Relaxed point defects in Al2TiO5 (Cmcm)

Each is one defect in a periodic cell, named by the atoms that it adds and removes. Nearby atoms may have rearranged, and its site needn't be the most stable one. Unless it was free, the lattice is the bulk crystal's, which may come from another functional.

N in place of one O atom (Al24NO59Ti12, charge +3), loosely relaxed in r2SCAN:
96
Lattice="3.5921 -9.347 0 8.9803 4.6735 0 3.5921 0 9.6707" pbc="T T T"
Al 3.603 -8.003 0.53
Al 1.778 -3.334 0.531
Al 5.365 -3.35 0.535
O 5.404 -7.58 0.64
O 7.186 -2.929 0.65
O 10.761 -2.91 0.647
Al 3.583 1.283 0.565
Al 7.224 1.292 0.585
O 5.405 1.714 0.644
O 3.57 -2.928 0.65
O 8.979 1.801 0.694
Al 8.973 -3.286 0.791
O 8.992 -5.064 0.897
O 5.411 -5.072 1.097
O 3.579 -0.423 1.147
O 10.732 -0.392 1.128
O 7.203 -0.426 1.162
O 8.98 4.311 1.201
O 7.216 -7.117 2.397
Ti 5.44 -6.35 2.369
Ti 8.999 -6.35 2.376
O 5.365 -2.483 2.414
O 12.579 -2.431 2.378
Ti 3.579 -1.715 2.439
Ti 10.772 -1.671 2.406
O 7.195 2.235 2.424
O 8.98 -2.46 2.454
Ti 7.126 -1.729 2.465
O 10.752 2.225 2.464
Ti 8.989 3.005 2.455
O 9.001 -5.037 3.621
O 5.378 -5.072 3.681
O 3.604 -0.401 3.722
O 7.149 -0.417 3.71
O 10.78 -0.403 3.697
O 12.577 -5.051 3.914
Al 12.588 -3.276 4.028
O 5.388 -7.587 4.185
O 3.574 -2.905 4.208
O 7.166 -2.925 4.185
O 10.801 -2.91 4.199
O 8.969 1.734 4.216
O 5.41 1.807 4.161
Al 7.205 -8.024 4.289
Al 5.366 -3.352 4.306
Al 8.97 -3.333 4.296
Al 7.167 1.296 4.266
Al 10.786 1.315 4.277
Al 5.453 -5.965 5.312
Al 10.72 -1.308 5.334
O 7.207 -6.421 5.447
Al 8.987 -5.965 5.354
O 8.956 -1.747 5.449
Al 3.599 -1.301 5.392
Al 7.156 -1.317 5.382
Al 8.98 3.184 5.397
O 10.776 -6.381 5.538
O 5.379 -1.765 5.482
O 12.584 -1.799 5.465
O 10.774 2.946 5.538
O 8.979 -4.247 5.933
O 7.136 0.417 5.942
O 10.819 0.396 5.946
O 5.366 -4.274 5.957
O 3.6 0.431 5.972
N 12.577 -4.536 6.601
O 5.406 -6.828 7.243
Ti 8.936 -2.948 7.245
Ti 12.568 -2.569 7.218
O 10.755 -2.164 7.214
Ti 7.216 -7.622 7.256
O 8.969 -6.867 7.269
Ti 5.374 -2.959 7.25
O 3.603 -2.195 7.257
O 7.173 -2.2 7.253
Ti 7.15 1.662 7.266
Ti 10.832 1.655 7.268
O 8.993 2.289 7.283
O 12.581 -4.549 7.868
O 5.335 -4.27 8.546
O 8.986 -4.251 8.519
O 7.166 -8.922 8.564
O 7.157 0.393 8.563
O 10.866 0.378 8.577
O 10.791 -6.421 8.991
O 12.566 -1.862 9.031
O 5.374 -1.755 9.04
O 8.969 -1.759 9.04
O 10.788 2.918 9.006
O 7.188 -6.418 9.05
Al 12.585 -6.204 9.116
Al 8.994 -5.982 9.101
Al 12.575 3.374 9.145
Al 7.164 -1.328 9.155
Al 10.73 -1.317 9.208
Al 14.406 -1.297 9.162

N in place of one O atom (Al24NO59Ti12, atomic moments summing to 0.7 μB), loosely relaxed in r2SCAN:
96
Lattice="3.5921 -9.347 0 8.9803 4.6735 0 3.5921 0 9.6707" pbc="T T T"
Al 3.593 -8.008 0.498
Al 1.794 -3.362 0.539
Al 5.384 -3.369 0.537
Al 8.967 -3.371 0.542
Al 3.607 1.3 0.535
Al 7.192 1.314 0.541
O 5.407 -7.609 0.618
O 3.59 -2.929 0.642
O 7.177 -2.919 0.637
O 10.759 -2.932 0.619
O 5.398 1.75 0.638
O 8.982 1.771 0.645
O 5.397 -5.098 1.125
O 8.969 -5.098 1.132
O 3.6 -0.424 1.126
O 7.187 -0.416 1.131
O 10.764 -0.419 1.126
O 8.979 4.288 1.133
O 7.205 -7.195 2.418
Ti 5.433 -6.414 2.418
Ti 8.993 -6.409 2.419
O 5.386 -2.487 2.419
O 8.96 -2.519 2.42
N 12.572 -2.411 2.414
Ti 3.592 -1.733 2.416
Ti 7.17 -1.732 2.419
Ti 10.733 -1.735 2.419
O 7.194 2.197 2.416
O 10.773 2.202 2.417
Ti 8.987 2.967 2.417
O 5.396 -5.098 3.711
O 8.974 -5.099 3.708
O 12.574 -5.057 3.702
O 3.602 -0.423 3.704
O 7.191 -0.417 3.705
O 10.762 -0.417 3.711
O 5.404 -7.608 4.217
O 3.59 -2.928 4.194
O 7.177 -2.921 4.199
O 10.76 -2.932 4.215
O 5.399 1.749 4.197
O 8.983 1.772 4.189
Al 7.198 -8.046 4.296
Al 5.384 -3.369 4.298
Al 8.967 -3.372 4.298
Al 12.572 -3.335 4.341
Al 7.194 1.314 4.296
Al 10.775 1.313 4.297
Al 5.391 -5.988 5.38
Al 8.987 -5.989 5.38
Al 3.594 -1.315 5.374
Al 7.18 -1.313 5.377
Al 10.768 -1.31 5.379
Al 8.984 3.374 5.378
O 7.191 -6.429 5.477
O 10.784 -6.421 5.474
O 5.386 -1.756 5.475
O 8.973 -1.755 5.481
O 12.569 -1.744 5.498
O 10.778 2.925 5.473
O 5.39 -4.26 5.968
O 8.97 -4.262 5.966
O 12.571 -4.25 5.978
O 3.606 0.411 5.962
O 7.191 0.417 5.961
O 10.767 0.42 5.968
Ti 7.188 -7.615 7.238
O 8.989 -6.87 7.248
O 8.986 2.488 7.25
O 5.388 -6.871 7.253
Ti 8.974 -2.95 7.253
Ti 5.385 -2.948 7.253
Ti 12.566 -2.938 7.271
O 3.591 -2.187 7.255
O 7.179 -2.192 7.255
O 10.768 -2.191 7.257
Ti 7.193 1.725 7.252
Ti 10.778 1.729 7.254
O 7.188 -8.924 8.53
O 5.381 -4.256 8.542
O 8.984 -4.261 8.538
O 12.561 -4.259 8.546
O 7.202 0.41 8.535
O 10.779 0.42 8.546
O 7.186 -6.419 9.008
O 10.785 -6.431 9.024
O 5.388 -1.75 9.032
O 8.975 -1.758 9.034
O 12.565 -1.75 9.029
O 10.78 2.929 9.03
Al 8.989 -5.989 9.127
Al 12.576 -5.986 9.13
Al 7.184 -1.317 9.128
Al 10.768 -1.312 9.13
Al 14.365 -1.312 9.127
Al 12.574 3.372 9.128

N in place of one O atom (Al24NO59Ti12, charge +2, atomic moments summing to 0.8 μB), loosely relaxed in r2SCAN:
96
Lattice="3.5921 -9.347 0 8.9803 4.6735 0 3.5921 0 9.6707" pbc="T T T"
Al 1.814 -3.339 0.536
Al 5.401 -3.343 0.523
Al 3.566 1.309 0.542
Al 3.579 -8.033 0.575
Al 8.968 -3.356 0.574
O 3.618 -2.893 0.598
O 10.755 -2.908 0.645
Al 7.16 1.325 0.564
O 8.979 1.745 0.633
O 5.377 -7.582 0.664
O 7.182 -2.911 0.669
O 5.353 1.754 0.674
O 5.354 -5.07 1.124
O 8.957 -5.087 1.141
O 3.61 -0.41 1.128
O 10.77 -0.397 1.124
O 7.181 -0.396 1.165
O 8.966 4.246 1.151
Ti 8.976 -6.402 2.427
Ti 5.38 -6.336 2.4
O 5.371 -2.474 2.419
O 8.972 -2.471 2.446
O 12.53 -2.524 2.415
Ti 3.587 -1.708 2.412
Ti 7.161 -1.721 2.442
Ti 10.751 -1.7 2.385
O 7.173 2.164 2.401
O 10.79 2.171 2.39
Ti 8.975 2.862 2.374
O 7.146 -7.135 2.496
O 12.46 -5.207 3.698
O 5.517 -5.084 3.741
O 9.019 -5.08 3.714
O 3.565 -0.396 3.713
O 7.148 -0.418 3.722
O 10.815 -0.418 3.725
Al 12.343 -3.538 4.118
O 5.307 -7.778 4.15
O 3.587 -2.898 4.182
O 7.139 -2.913 4.205
O 8.993 1.7 4.186
O 5.419 1.757 4.193
Al 7.259 -8.036 4.305
Al 8.913 -3.362 4.293
Al 5.355 -3.319 4.279
O 10.719 -2.848 4.261
Al 7.196 1.301 4.3
Al 10.797 1.32 4.296
N 13.434 -2.243 4.902
Al 10.542 -1.261 5.35
Al 9.035 -5.981 5.374
Al 3.557 -1.288 5.384
Al 7.11 -1.289 5.392
Al 8.974 3.311 5.383
O 7.245 -6.447 5.46
O 10.789 -6.443 5.496
O 5.346 -1.699 5.519
O 8.864 -1.736 5.495
O 10.762 2.911 5.477
Al 5.673 -5.736 5.599
O 12.513 -4.279 5.939
O 8.935 -4.252 5.966
O 5.289 -4.126 5.98
O 3.551 0.442 5.974
O 7.168 0.424 5.976
O 10.835 0.4 5.966
O 10.903 -2.201 6.978
Ti 9.001 -2.933 7.244
Ti 7.199 -7.633 7.3
O 8.973 -6.871 7.271
O 5.382 -6.775 7.272
Ti 12.6 -3.055 7.28
Ti 5.362 -2.83 7.324
O 7.184 -2.19 7.295
O 3.555 -2.132 7.295
Ti 7.184 1.72 7.268
Ti 10.775 1.727 7.278
O 8.984 2.466 7.264
O 5.383 -4.224 8.534
O 9.029 -4.244 8.532
O 7.188 0.413 8.549
O 7.154 -8.924 8.571
O 12.567 -4.281 8.563
O 10.777 0.421 8.56
O 7.176 -6.409 9.037
O 10.763 -6.426 9.041
O 12.548 -1.767 9.026
O 5.379 -1.717 9.047
O 9.052 -1.743 8.966
Al 8.973 -5.983 9.114
Al 7.216 -1.31 9.123
Al 14.352 -1.292 9.116
O 10.749 2.915 9.063
Al 12.551 -6.018 9.166
Al 10.808 -1.268 9.212
Al 12.54 3.368 9.153

N in place of one O atom (Al48NO119Ti24, charge -1), loosely relaxed in r2SCAN:
192
Lattice="0 9.347 9.6707 0 9.347 -9.6707 -10.7763 9.347 0" pbc="T T T"
O -1.799 11.1 -9.039
O -7.181 15.776 -9.034
O 0.001 8.928 -8.562
O -5.387 13.605 -8.544
Ti 0.001 7.621 -7.262
O -3.592 11.538 -7.261
Ti -5.384 12.292 -7.254
O -8.978 16.21 -7.262
O -5.388 16.213 -7.256
Ti -7.187 16.965 -7.254
O -10.775 20.904 -7.283
Ti -1.789 12.297 -7.247
O -3.582 8.93 -5.966
O -8.975 13.6 -5.963
O -5.382 13.604 -5.965
O -1.808 13.613 -5.965
O -10.775 18.281 -6.012
O -7.192 18.277 -5.967
O 0 6.414 -5.488
O -5.383 11.097 -5.479
O -1.794 11.114 -5.497
O -7.178 15.767 -5.487
O -3.595 15.779 -5.475
O -8.981 20.462 -5.498
Al -3.583 10.662 -5.376
Al -8.978 15.324 -5.377
Al -5.387 15.332 -5.377
Al -10.775 20 -5.321
Al -3.584 8.036 -4.296
Al 0.001 8.029 -4.315
Al -8.978 12.702 -4.299
Al -5.383 12.708 -4.295
Al -1.789 12.711 -4.282
Al -7.191 17.382 -4.297
Al -3.597 17.385 -4.295
Al -8.987 22.06 -4.282
O -1.8 7.559 -4.206
O -7.179 12.267 -4.196
O -3.593 12.268 -4.206
O 0.001 12.329 -4.226
O -8.976 16.905 -4.207
O -5.394 16.943 -4.197
N 0.001 9.737 -3.665
O -3.587 9.764 -3.711
O -8.978 14.424 -3.705
O -5.389 14.439 -3.707
O -1.815 14.447 -3.707
O -7.19 19.11 -3.712
Ti 0 10.999 -2.47
Ti -1.793 6.395 -2.42
O 0 7.109 -2.397
O -3.593 7.159 -2.416
Ti -7.175 11.08 -2.418
Ti -3.568 11.081 -2.421
O -8.976 11.826 -2.419
O -5.38 11.834 -2.418
O -1.815 11.854 -2.419
Ti -8.985 15.741 -2.42
Ti -1.799 15.75 -2.417
Ti -5.391 15.751 -2.419
O -7.184 16.505 -2.417
O -3.596 16.509 -2.418
Ti -7.208 20.427 -2.421
O -8.961 21.202 -2.419
O -1.806 5.086 -1.129
O -7.176 9.766 -1.13
O -3.587 9.765 -1.129
O 0 9.769 -1.055
O -8.971 14.433 -1.13
O -5.388 14.44 -1.13
O -1.802 14.442 -1.129
O -7.19 19.112 -1.128
O -3.6 19.113 -1.13
O -8.974 23.789 -1.13
O 0 2.924 -0.646
O -5.385 7.596 -0.641
O -1.796 7.588 -0.634
O -7.181 12.268 -0.643
O -3.592 12.268 -0.632
O 0 12.292 -0.572
Al -1.781 12.703 -0.553
O -8.981 16.935 -0.634
O -5.392 16.944 -0.641
O -1.8 16.949 -0.645
O -7.185 21.615 -0.632
Al -8.996 22.049 -0.553
Al -1.798 3.362 -0.536
Al -7.181 8.038 -0.54
Al -3.588 8.039 -0.543
Al 0 8.052 -0.532
Al -8.978 12.708 -0.537
Al -5.383 12.709 -0.543
Al -7.189 17.386 -0.543
Al -3.596 17.385 -0.541
Al 0 17.382 -0.546
Al -5.393 22.056 -0.543
Al 0.001 1.315 0.542
Al -5.386 5.986 0.539
Al -1.795 5.985 0.539
Al -7.182 10.662 0.542
Al -3.59 10.661 0.536
Al 0 10.674 0.543
Al -8.981 15.332 0.538
Al -5.389 15.334 0.539
Al -1.798 15.333 0.538
Al -7.186 20.008 0.536
Al -3.593 20.009 0.541
Al -8.978 24.679 0.537
O -3.592 6.427 0.643
O 0.001 6.426 0.648
O -8.976 11.1 0.631
O -5.386 11.099 0.64
O -7.183 15.774 0.643
O -3.595 15.777 0.637
O 0 15.768 0.626
O -5.39 20.446 0.64
O -1.804 11.099 0.665
O -8.971 20.445 0.665
O -1.798 4.259 1.127
O -7.181 8.932 1.127
O -3.595 8.932 1.129
O -8.977 13.606 1.127
O -5.387 13.605 1.127
O -1.814 13.608 1.13
O -7.18 18.278 1.129
O -3.595 18.279 1.127
O -8.962 22.955 1.13
O 0.001 8.934 1.167
O -1.799 6.868 2.424
Ti -3.592 7.621 2.416
Ti 0.001 7.619 2.424
O -7.183 11.539 2.409
O -3.599 11.539 2.425
O 0 11.548 2.431
Ti -8.985 12.297 2.424
Ti -5.39 12.293 2.417
Ti -1.8 12.293 2.41
O -8.976 16.214 2.424
O -5.387 16.213 2.415
O -1.797 16.211 2.408
Ti -7.183 16.968 2.416
Ti -3.588 16.966 2.417
O -7.176 20.886 2.424
Ti -8.975 21.64 2.41
O -3.597 8.932 3.707
O 0.001 8.928 3.722
O -8.966 13.614 3.706
O -5.392 13.605 3.706
O -1.8 13.6 3.708
O -7.179 18.279 3.707
O 0 6.424 4.207
O -5.393 11.098 4.192
O -1.8 11.095 4.198
O -7.181 15.779 4.196
O -3.597 15.768 4.185
O -8.977 20.442 4.198
Al -1.799 5.989 4.297
Al -7.192 10.661 4.294
Al -3.597 10.661 4.293
Al 0 10.66 4.293
Al -8.977 15.337 4.297
Al -5.389 15.332 4.294
Al -1.798 15.324 4.294
Al -7.179 20.008 4.293
Al 0 8.036 5.381
Al -5.393 12.709 5.375
Al -1.798 12.702 5.372
Al -7.179 17.385 5.376
O -1.8 7.603 5.478
O -7.183 12.267 5.465
O -3.597 12.267 5.475
O 0 12.267 5.476
O -5.382 16.943 5.475
O -8.976 16.951 5.478
O -3.603 9.766 5.964
O -0.001 9.766 5.967
O -8.962 14.448 5.964
O -5.389 14.439 5.964
O -1.8 14.425 5.966
O -7.174 19.113 5.964
O 0 7.157 7.252
Ti -3.602 11.08 7.253
Ti -0.001 11.08 7.253
O -5.397 11.835 7.252
O -1.801 11.826 7.251
Ti -8.977 15.75 7.254
Ti -5.386 15.752 7.252
O -7.181 16.51 7.253
O -0.001 9.767 8.536
O -5.39 14.44 8.54
O -3.596 12.269 9.028
O -8.976 16.948 9.026

Rh in place of one Ti atom (Al24O60RhTi11, charge -1), loosely relaxed in r2SCAN:
96
Lattice="3.5921 -9.347 0 8.9803 4.6735 0 3.5921 0 9.6707" pbc="T T T"
Al 3.595 -8.026 0.533
Al 8.988 -3.362 0.537
Al 3.593 1.27 0.543
Al 7.174 1.316 0.518
O 5.39 -7.587 0.639
Al 5.406 -3.35 0.571
Al 1.776 -3.347 0.561
O 7.209 -2.917 0.611
O 10.779 -2.915 0.632
O 5.386 1.763 0.626
O 8.954 1.763 0.606
O 3.591 -2.991 0.665
O 3.593 -0.435 1.029
O 5.425 -5.091 1.136
O 8.982 -5.09 1.127
O 7.202 -0.402 1.108
O 10.738 -0.415 1.132
O 8.954 4.275 1.118
O 7.188 -7.179 2.415
Ti 5.404 -6.408 2.417
Ti 8.972 -6.408 2.417
O 5.514 -2.483 2.415
O 9 -2.5 2.417
O 12.575 -2.471 2.419
Rh 3.594 -1.825 2.417
Ti 7.216 -1.698 2.415
Ti 10.777 -1.726 2.416
O 7.163 2.181 2.415
O 10.652 2.193 2.414
Ti 8.946 2.975 2.417
O 5.425 -5.091 3.7
O 8.981 -5.086 3.704
O 12.55 -5.07 3.718
O 7.203 -0.403 3.716
O 10.744 -0.419 3.701
O 3.594 -0.435 3.805
O 5.389 -7.588 4.198
O 3.591 -2.993 4.167
O 7.208 -2.917 4.222
O 10.78 -2.915 4.206
O 5.383 1.764 4.201
O 8.955 1.762 4.22
Al 7.184 -8.077 4.289
Al 5.407 -3.351 4.268
Al 8.987 -3.361 4.304
Al 12.575 -3.353 4.304
Al 7.173 1.317 4.303
Al 10.756 1.325 4.262
Al 5.397 -5.982 5.367
Al 8.973 -5.983 5.372
Al 3.594 -1.312 5.368
Al 7.185 -1.312 5.377
Al 10.776 -1.306 5.375
Al 8.976 3.362 5.372
O 7.184 -6.421 5.482
O 10.766 -6.411 5.479
O 5.39 -1.77 5.481
O 8.986 -1.743 5.493
O 12.577 -1.742 5.472
O 10.773 2.911 5.475
O 10.778 0.42 5.949
O 5.388 -4.26 5.959
O 8.987 -4.257 5.97
O 12.584 -4.254 5.972
O 3.591 0.421 6
O 7.162 0.421 5.963
Ti 5.386 -2.948 7.249
O 3.588 -2.193 7.243
Ti 10.769 1.733 7.234
O 8.975 2.49 7.245
Ti 7.186 -7.608 7.252
O 5.39 -6.858 7.255
O 8.974 -6.851 7.257
Ti 8.981 -2.945 7.266
Ti 12.579 -2.938 7.255
O 7.185 -2.194 7.256
O 10.783 -2.192 7.251
Ti 7.176 1.74 7.25
O 7.196 -8.923 8.544
O 5.392 -4.256 8.545
O 12.58 -4.254 8.54
O 7.184 0.422 8.504
O 10.757 0.414 8.52
O 8.983 -4.257 8.551
O 7.186 -6.413 9.044
O 10.776 -6.42 9.021
O 5.385 -1.765 9.02
O 8.982 -1.767 9.024
O 12.579 -1.742 9.015
O 10.769 2.931 9.008
Al 8.987 -5.981 9.139
Al 12.566 -5.986 9.127
Al 7.183 -1.308 9.135
Al 10.778 -1.313 9.127
Al 14.37 -1.303 9.132
Al 12.57 3.365 9.127

Rh in place of one Ti atom (Al24O60RhTi11, charge +3, atomic moments summing to 3.7 μB), loosely relaxed in r2SCAN:
96
Lattice="3.5921 -9.347 0 8.9803 4.6735 0 3.5921 0 9.6707" pbc="T T T"
Al 3.604 -8.022 0.528
Al 5.432 -3.383 0.543
Al 7.177 1.322 0.54
Al 3.594 1.355 0.544
O 5.402 -7.607 0.641
Al 1.744 -3.375 0.558
Al 8.984 -3.355 0.558
O 7.198 -2.909 0.626
O 10.78 -2.919 0.63
O 5.384 1.746 0.642
O 8.96 1.766 0.634
O 3.589 -3.07 0.873
O 5.439 -5.103 1.125
O 8.982 -5.087 1.124
O 3.59 -0.5 1.104
O 7.193 -0.403 1.115
O 10.725 -0.426 1.139
O 8.954 4.277 1.125
O 7.188 -7.203 2.416
Ti 5.393 -6.409 2.412
Ti 8.971 -6.401 2.421
O 8.997 -2.498 2.413
O 12.579 -2.479 2.411
O 5.457 -2.447 2.414
Rh 3.594 -1.869 2.415
Ti 7.249 -1.677 2.419
Ti 10.789 -1.748 2.418
O 7.166 2.199 2.417
O 10.706 2.227 2.42
Ti 8.914 3.001 2.423
O 5.419 -5.103 3.707
O 8.979 -5.086 3.698
O 12.557 -5.066 3.723
O 3.596 -0.498 3.723
O 7.207 -0.392 3.711
O 10.745 -0.417 3.694
O 3.595 -3.06 3.966
O 5.39 -7.608 4.189
O 7.201 -2.906 4.196
O 10.778 -2.913 4.201
O 5.381 1.748 4.187
O 8.964 1.771 4.211
Al 7.181 -7.992 4.289
Al 5.441 -3.382 4.279
Al 8.984 -3.357 4.284
Al 12.576 -3.346 4.3
Al 7.175 1.326 4.306
Al 10.729 1.301 4.281
Al 5.39 -5.993 5.378
Al 8.971 -5.979 5.382
O 5.336 -1.785 5.408
Al 7.174 -1.308 5.371
Al 10.769 -1.318 5.383
O 10.844 2.892 5.42
Al 8.992 3.353 5.386
O 7.182 -6.409 5.481
O 10.768 -6.417 5.481
O 12.569 -1.763 5.482
O 8.978 -1.742 5.488
Al 3.603 -1.246 5.519
O 3.596 0.464 5.935
O 5.354 -4.259 5.958
O 8.982 -4.252 5.962
O 12.596 -4.267 5.987
O 7.138 0.417 5.983
O 10.817 0.413 5.95
Ti 8.969 -2.955 7.237
O 7.153 -2.156 7.229
Ti 7.18 1.775 7.228
O 9.005 2.491 7.206
Ti 7.188 -7.584 7.267
O 5.389 -6.845 7.262
O 8.978 -6.833 7.254
Ti 5.387 -2.984 7.253
Ti 12.572 -2.919 7.253
O 3.615 -2.164 7.277
O 10.752 -2.19 7.285
Ti 10.78 1.716 7.256
O 7.216 -8.933 8.521
O 8.933 -4.246 8.545
O 12.591 -4.25 8.529
O 10.745 0.406 8.523
O 5.418 -4.259 8.558
O 7.197 0.474 8.564
O 7.191 -6.429 9.039
O 10.79 -6.4 9.003
O 12.57 -1.743 9.022
Al 7.175 -1.239 8.975
O 10.773 2.918 9.016
Al 8.988 -5.979 9.116
Al 12.579 -5.976 9.112
O 5.44 -1.78 9.098
O 8.911 -1.778 9.083
Al 10.755 -1.328 9.121
Al 14.373 -1.325 9.119
Al 12.581 3.366 9.132

Rh in place of one Ti atom (Al24O60RhTi11, charge -3), loosely relaxed in r2SCAN:
96
Lattice="3.5921 -9.347 0 8.9803 4.6735 0 3.5921 0 9.6707" pbc="T T T"
Al 3.604 -8.043 0.541
Al 8.995 -3.363 0.526
Al 3.6 1.309 0.521
Al 7.18 1.299 0.51
O 5.394 -7.581 0.626
Al 1.793 -3.35 0.58
Al 5.403 -3.349 0.591
O 3.598 -2.956 0.632
O 7.22 -2.915 0.569
O 10.786 -2.924 0.627
O 5.397 1.776 0.613
O 8.955 1.755 0.567
O 3.601 -0.371 1.014
O 5.413 -5.092 1.134
O 8.991 -5.081 1.124
O 7.193 -0.414 1.103
O 10.76 -0.425 1.13
O 8.976 4.257 1.116
O 7.196 -7.159 2.418
Ti 5.404 -6.419 2.422
Ti 8.985 -6.413 2.42
O 5.581 -2.616 2.42
O 9.001 -2.523 2.418
O 12.582 -2.504 2.421
Ti 10.785 -1.751 2.418
Rh 3.597 -1.739 2.419
Ti 7.212 -1.743 2.417
O 7.175 2.148 2.42
O 10.599 2.051 2.414
Ti 8.964 2.922 2.417
O 5.412 -5.092 3.711
O 8.988 -5.075 3.71
O 12.573 -5.087 3.722
O 7.192 -0.416 3.723
O 10.763 -0.429 3.707
O 3.609 -0.371 3.826
O 5.393 -7.583 4.218
O 3.597 -2.958 4.202
O 10.787 -2.924 4.217
Al 10.773 1.32 4.245
O 5.394 1.778 4.218
Al 7.192 -8.038 4.317
Al 8.994 -3.359 4.322
Al 12.583 -3.371 4.305
Al 5.404 -3.348 4.256
O 7.219 -2.915 4.268
Al 7.179 1.303 4.303
O 8.958 1.756 4.262
Al 5.397 -5.965 5.37
Al 8.984 -5.963 5.373
Al 3.6 -1.297 5.354
Al 7.19 -1.309 5.38
Al 10.786 -1.295 5.376
Al 8.983 3.366 5.37
O 7.192 -6.402 5.476
O 10.77 -6.396 5.482
O 5.392 -1.749 5.484
O 9.001 -1.725 5.495
O 12.58 -1.736 5.472
O 10.781 2.931 5.479
O 10.795 0.43 5.944
O 12.585 -4.252 5.97
O 5.389 -4.249 5.96
O 9.001 -4.249 5.978
O 3.598 0.433 6.02
O 7.165 0.427 5.96
O 7.19 -2.17 7.248
Ti 7.181 1.763 7.243
Ti 10.78 1.756 7.23
O 8.979 2.509 7.246
Ti 7.19 -7.588 7.264
O 5.4 -6.83 7.251
O 8.979 -6.825 7.264
Ti 5.395 -2.923 7.252
Ti 8.986 -2.915 7.277
Ti 12.585 -2.914 7.252
O 3.596 -2.174 7.255
O 10.79 -2.168 7.258
O 12.596 -4.249 8.538
O 7.189 0.436 8.49
O 10.759 0.416 8.515
O 7.196 -8.919 8.554
O 5.41 -4.246 8.551
O 8.981 -4.245 8.56
O 10.782 -6.401 9.03
O 5.393 -1.744 9.023
O 8.984 -1.744 9.025
O 12.596 -1.726 9.019
O 10.772 2.943 9.006
O 7.19 -6.407 9.053
Al 8.986 -5.965 9.144
Al 12.579 -5.97 9.128
Al 10.784 -1.309 9.127
Al 14.381 -1.289 9.136
Al 12.577 3.365 9.129
Al 7.187 -1.293 9.154

Rh in place of one Ti atom (Al24O60RhTi11, charge -2, atomic moments summing to 1 μB), loosely relaxed in r2SCAN:
96
Lattice="3.5921 -9.347 0 8.9803 4.6735 0 3.5921 0 9.6707" pbc="T T T"
Al 3.597 -8.045 0.545
Al 8.989 -3.359 0.531
Al 3.593 1.314 0.516
Al 7.172 1.297 0.51
O 5.386 -7.575 0.632
Al 1.789 -3.349 0.583
Al 5.393 -3.345 0.595
O 3.592 -2.953 0.625
O 7.214 -2.918 0.566
O 10.78 -2.925 0.631
O 5.39 1.783 0.619
O 8.946 1.753 0.566
O 3.597 -0.356 1.005
O 5.404 -5.097 1.133
O 8.987 -5.083 1.125
O 7.182 -0.417 1.102
O 10.751 -0.433 1.129
O 8.973 4.254 1.117
O 7.19 -7.14 2.419
Ti 5.397 -6.405 2.42
Ti 8.982 -6.403 2.417
O 5.594 -2.645 2.42
O 8.999 -2.516 2.416
O 12.574 -2.491 2.421
Rh 3.589 -1.706 2.415
Ti 7.196 -1.744 2.415
Ti 10.775 -1.739 2.417
O 10.571 2.02 2.412
O 7.161 2.158 2.418
Ti 8.966 2.919 2.416
O 5.408 -5.097 3.708
O 8.984 -5.077 3.705
O 12.569 -5.09 3.721
O 7.183 -0.419 3.719
O 10.755 -0.437 3.706
O 3.596 -0.356 3.834
O 5.385 -7.576 4.209
O 3.591 -2.955 4.203
O 10.781 -2.926 4.212
Al 10.771 1.322 4.237
O 5.386 1.785 4.209
Al 7.183 -8.03 4.321
Al 8.987 -3.357 4.318
Al 12.578 -3.373 4.299
Al 5.393 -3.344 4.252
O 7.215 -2.916 4.269
Al 7.171 1.302 4.295
O 8.949 1.755 4.261
Al 3.592 -1.299 5.348
Al 5.39 -5.969 5.373
Al 8.977 -5.967 5.376
Al 7.183 -1.313 5.375
Al 10.781 -1.302 5.379
Al 8.975 3.359 5.367
O 7.184 -6.404 5.482
O 10.761 -6.399 5.486
O 5.387 -1.753 5.493
O 8.996 -1.73 5.504
O 12.575 -1.743 5.477
O 10.772 2.926 5.487
O 10.784 0.426 5.942
O 5.384 -4.251 5.96
O 12.579 -4.253 5.975
O 8.994 -4.248 5.979
O 3.592 0.433 6.028
O 7.155 0.426 5.957
Ti 10.776 1.743 7.224
Ti 7.176 1.75 7.239
O 8.974 2.495 7.246
Ti 7.185 -7.602 7.269
O 5.391 -6.85 7.251
O 8.972 -6.839 7.263
Ti 5.385 -2.935 7.253
Ti 8.975 -2.928 7.279
Ti 12.579 -2.929 7.252
O 3.588 -2.19 7.254
O 7.185 -2.185 7.251
O 10.786 -2.188 7.253
O 5.399 -4.249 8.549
O 12.591 -4.249 8.536
O 7.183 0.434 8.481
O 10.751 0.415 8.509
O 7.189 -8.921 8.554
O 8.978 -4.247 8.555
O 7.182 -6.411 9.047
O 10.774 -6.401 9.022
O 8.983 -1.75 9.012
O 5.384 -1.749 9.011
O 12.59 -1.732 9.01
O 10.763 2.939 8.997
Al 8.978 -5.971 9.137
Al 12.571 -5.978 9.123
Al 10.779 -1.312 9.128
Al 14.375 -1.296 9.131
Al 12.568 3.357 9.132
Al 7.18 -1.299 9.159
